Relaxed surfaces of NaMg6GaO8 (P4/mmm)

Miller indices refer to the conventional cell with roughly a = 4.2 Å, c = 8.5 Å. A slab's termination, or an adsorbate's site, needn't be the most stable one. Unless it was free, the lattice is the bulk crystal's, which may come from another functional.

A (100) slab (3 Ga, 18 Mg, 3 Na and 24 O atoms), relaxed in r2SCAN with the first 16 atoms held:
48
Lattice="4.2641 0 0 0 8.3893 0 0 0 25.4802" pbc="T T F"
Na 0 0 11.674
O 2.132 0 11.674
Mg 2.132 2.019 11.674
O 0 2.325 11.674
Ga 0 4.195 11.674
O 2.132 4.195 11.674
O 0 6.065 11.674
Mg 2.132 6.37 11.674
O 0 0 13.806
Mg 2.132 0 13.806
Mg 0 2.019 13.806
O 2.132 2.127 13.806
O 0 4.195 13.806
Mg 2.132 4.195 13.806
O 2.132 6.262 13.806
Mg 0 6.37 13.806
Na 0 0 7.018
O 2.132 0 7.378
O 0 2.363 7.4
O 0 6.026 7.4
Mg 2.132 2.031 7.484
O 2.132 4.195 7.508
Mg 2.132 6.358 7.484
Ga 0 4.195 7.576
O 0 0 9.468
Mg 2.132 0 9.503
Mg 0 1.985 9.535
Mg 0 6.404 9.535
O 2.132 2.117 9.562
O 0 4.195 9.592
Mg 2.132 4.195 9.583
O 2.132 6.273 9.562
Mg 2.132 2.031 15.917
O 0 2.302 15.918
O 2.132 4.195 15.904
O 0 6.088 15.918
Mg 2.132 6.359 15.917
Na 0 0 15.98
O 2.132 0 15.966
Ga 0 4.195 15.959
Mg 2.132 0 18.029
Mg 0 2.042 18.034
O 2.132 2.129 18.032
O 0 4.195 17.984
Mg 2.132 4.195 17.991
Mg 0 6.347 18.034
O 2.132 6.261 18.032
O 0 0 18.281

A (112) slab (5 Ga, 30 Mg, 5 Na and 40 O atoms), relaxed in r2SCAN:
80
Lattice="6.0303 0 0 0 10.3318 0 0 0 27.0614" pbc="T T F"
Mg 1.913 9.577 7.056
O 2.236 1.158 7.355
O 3.277 8.296 7.37
O 0.066 9.642 7.533
O 5.091 2.58 7.655
Mg 0.41 1.128 8.224
Na 0.034 7.263 8.172
Ga 3.585 1.758 8.339
Mg 4.508 9.277 8.632
Mg 2.995 7.008 8.746
Mg 4.667 4.131 8.805
Mg 1.447 4.129 8.962
O 1.465 5.976 9.393
O 3.038 3.21 9.512
O 4.506 5.941 9.469
O 4.353 0.698 9.75
O 1.291 0.802 10.035
O 0.006 3.444 10.029
O 2.977 8.449 10.069
O 5.813 8.601 10.127
Na 2.944 5.142 10.985
Mg 1.367 7.683 10.988
Mg 2.852 10.214 10.977
Ga 6 10.228 10.999
Mg 4.439 2.473 11.138
Mg 4.421 7.648 11.143
Mg 1.362 2.439 11.194
Mg 5.91 5.036 11.203
O 5.851 1.386 12.217
O 2.909 1.594 12.273
O 1.438 4.201 12.281
O 4.396 4.187 12.268
O 5.927 6.737 12.262
O 2.883 6.889 12.411
O 1.384 9.336 12.357
O 4.363 9.335 12.407
Mg 4.375 0.746 13.543
Mg 2.914 3.292 13.531
Na 5.921 3.292 13.531
Mg 4.375 5.839 13.518
Mg 1.412 5.856 13.48
Ga 2.91 8.458 13.531
Mg 5.913 8.458 13.531
Mg 1.412 0.728 13.581
O 1.384 7.58 14.705
O 4.363 7.581 14.654
O 2.883 10.027 14.651
O 1.438 2.384 14.78
O 4.396 2.398 14.794
O 2.909 4.991 14.789
O 5.851 5.198 14.845
O 5.927 10.18 14.799
Mg 5.91 1.549 15.859
Mg 1.362 4.145 15.867
Mg 4.439 4.112 15.923
Mg 4.421 9.269 15.919
Na 2.944 1.443 16.077
Mg 2.852 6.703 16.084
Ga 6 6.688 16.063
Mg 1.367 9.233 16.073
O 5.813 8.316 16.934
O 0.006 3.14 17.033
O 1.291 5.783 17.027
O 2.977 8.467 16.992
O 4.353 5.886 17.312
O 3.038 3.375 17.549
O 4.506 0.643 17.592
O 1.465 0.609 17.669
Mg 1.447 2.456 18.099
Mg 4.667 2.454 18.257
Mg 2.995 9.909 18.316
Mg 4.508 7.64 18.429
Ga 3.585 4.827 18.722
Mg 0.41 5.457 18.838
Na 0.034 9.654 18.889
O 5.091 4.005 19.407
O 0.066 7.274 19.529
O 2.236 5.427 19.707
O 3.277 8.621 19.691
Mg 1.913 7.339 20.006

A (201) slab (5 Ga, 30 Mg, 5 Na and 40 O atoms), relaxed in r2SCAN with the first 28 atoms held:
80
Lattice="4.2641 0 0 0 17.312 0 0 0 25.1784" pbc="T T F"
O 0 7.606 11.045
Mg 2.132 7.606 11.045
Na 0 16.262 11.045
O 2.132 16.262 11.045
Mg 2.132 0.906 11.543
Mg 0 9.562 11.543
O 0 1.203 11.618
O 2.132 9.667 11.569
Ga 0 3.015 12.079
O 2.132 3.015 12.079
O 0 11.671 12.079
Mg 2.132 11.671 12.079
O 0 4.827 12.539
Mg 2.132 5.124 12.615
O 2.132 13.675 12.588
Mg 0 13.78 12.615
Na 0 7.081 13.112
O 2.132 7.081 13.112
O 0 15.737 13.112
Mg 2.132 15.737 13.112
Mg 0 0.381 13.609
O 2.132 0.486 13.636
Mg 2.132 9.037 13.609
O 0 9.334 13.684
O 0 2.49 14.145
Mg 2.132 2.49 14.145
Ga 0 11.146 14.145
O 2.132 11.146 14.145
O 0 2.388 7.409
Mg 2.132 2.275 7.528
O 0 12.848 7.992
Ga 0 4.108 8.138
O 2.132 4.133 8.061
Mg 2.132 12.924 8.051
O 0 5.897 8.398
O 2.132 14.793 8.529
Mg 2.132 6.191 8.583
Na 0 8.233 8.643
Mg 0 14.814 8.562
O 0 16.808 8.798
O 2.132 8.114 8.949
Mg 2.132 16.696 9.084
Mg 0 1.4 9.392
O 2.132 1.482 9.373
Mg 2.132 9.987 9.595
O 0 10.328 9.577
O 2.132 12.148 9.906
Ga 0 12.155 9.896
O 0 3.49 10.008
Mg 2.132 3.572 10.101
O 2.132 5.536 10.53
O 0 14 10.489
Mg 0 5.711 10.62
Mg 2.132 14.26 10.622
O 2.132 4.488 14.622
O 0 12.993 14.558
Mg 2.132 13.229 14.676
Mg 0 4.71 14.827
Na 0 15.189 15.232
O 2.132 15.202 15.177
O 0 6.63 15.365
Mg 2.132 6.62 15.57
Mg 0 8.594 15.627
O 2.132 8.698 15.674
O 0 0.142 15.926
Mg 2.132 17.194 15.888
Ga 0 1.997 16.073
O 2.132 1.96 16.108
Mg 2.132 10.624 16.147
O 0 10.658 16.118
O 0 3.686 16.693
Mg 2.132 3.968 16.724
Mg 0 12.626 16.689
O 2.132 12.585 16.658
Mg 2.132 14.559 17.202
O 2.132 5.751 17.346
O 0 14.462 17.423
Na 0 5.902 17.786
Mg 0 16.38 17.787
O 2.132 16.479 17.793

A (210) slab (6 Ga, 36 Mg, 6 Na and 48 O atoms), relaxed in r2SCAN with the first 32 atoms held:
96
Lattice="8.3893 0 0 0 9.5348 0 0 0 25.3082" pbc="T T F"
O 0 0 11.224
Mg 2.019 0 11.224
O 4.195 0 11.224
Mg 6.37 0 11.224
Mg 0 4.767 11.224
O 2.127 4.767 11.224
Mg 4.195 4.767 11.224
O 6.262 4.767 11.224
O 0 2.86 12.177
Mg 2.019 2.86 12.177
O 4.195 2.86 12.177
Mg 6.37 2.86 12.177
Na 0 7.628 12.177
O 2.325 7.628 12.177
Ga 4.195 7.628 12.177
O 6.065 7.628 12.177
Mg 0 0.953 13.131
O 2.127 0.953 13.131
Mg 4.195 0.953 13.131
O 6.262 0.953 13.131
O 0 5.721 13.131
Mg 2.019 5.721 13.131
O 4.195 5.721 13.131
Mg 6.37 5.721 13.131
Na 0 3.814 14.084
O 2.325 3.814 14.084
Ga 4.195 3.814 14.084
O 6.065 3.814 14.084
O 0 8.581 14.084
Mg 2.019 8.581 14.084
O 4.195 8.581 14.084
Mg 6.37 8.581 14.084
O 0 7.647 7.341
O 2.13 2.725 7.485
O 6.259 2.725 7.485
Mg 2 7.497 7.54
O 4.195 7.52 7.489
Mg 6.389 7.497 7.54
Mg 0 2.657 7.571
Mg 4.195 2.718 7.568
Na 0 5.642 8.114
O 0 0.879 8.315
O 2.327 5.75 8.433
O 6.063 5.75 8.433
Mg 2.037 1.006 8.481
O 4.195 0.991 8.531
Mg 6.352 1.006 8.481
Ga 4.195 5.888 8.51
O 0 3.812 9.213
Mg 2.05 3.863 9.216
Mg 6.34 3.863 9.216
Mg 0 8.582 9.238
Mg 4.195 8.636 9.23
O 4.195 3.879 9.281
O 2.116 8.61 9.264
O 6.273 8.61 9.264
O 0 6.656 10.211
Na 0 1.919 10.276
O 2.303 1.915 10.332
Ga 4.195 1.867 10.321
O 6.086 1.915 10.332
Mg 1.996 6.656 10.301
O 4.195 6.71 10.332
Mg 6.393 6.656 10.301
Mg 4.195 6.71 14.95
O 0 1.87 15.015
Mg 2.048 1.906 14.982
O 4.195 1.917 14.98
Mg 6.342 1.906 14.982
Mg 0 6.65 15.035
O 2.11 6.658 15.012
O 6.279 6.658 15.012
O 4.195 4.781 16
Mg 2.028 4.761 16.111
Mg 6.361 4.761 16.111
Na 0 9.525 16.141
O 2.286 9.515 16.121
O 6.103 9.515 16.121
O 0 4.754 16.16
Ga 4.195 9.52 16.256
Mg 4.195 2.833 16.815
Mg 0 2.855 16.772
O 2.145 2.872 16.815
O 6.244 2.872 16.815
Mg 1.964 7.551 16.849
Mg 6.426 7.551 16.849
O 4.195 7.663 16.804
O 0 7.52 16.947
Ga 4.195 5.959 17.663
O 4.195 1.087 17.849
Mg 1.998 1.21 17.805
Mg 6.391 1.21 17.805
O 2.419 5.867 17.906
O 5.97 5.867 17.906
O 0 1.321 18.052
Na 0 5.752 18.288
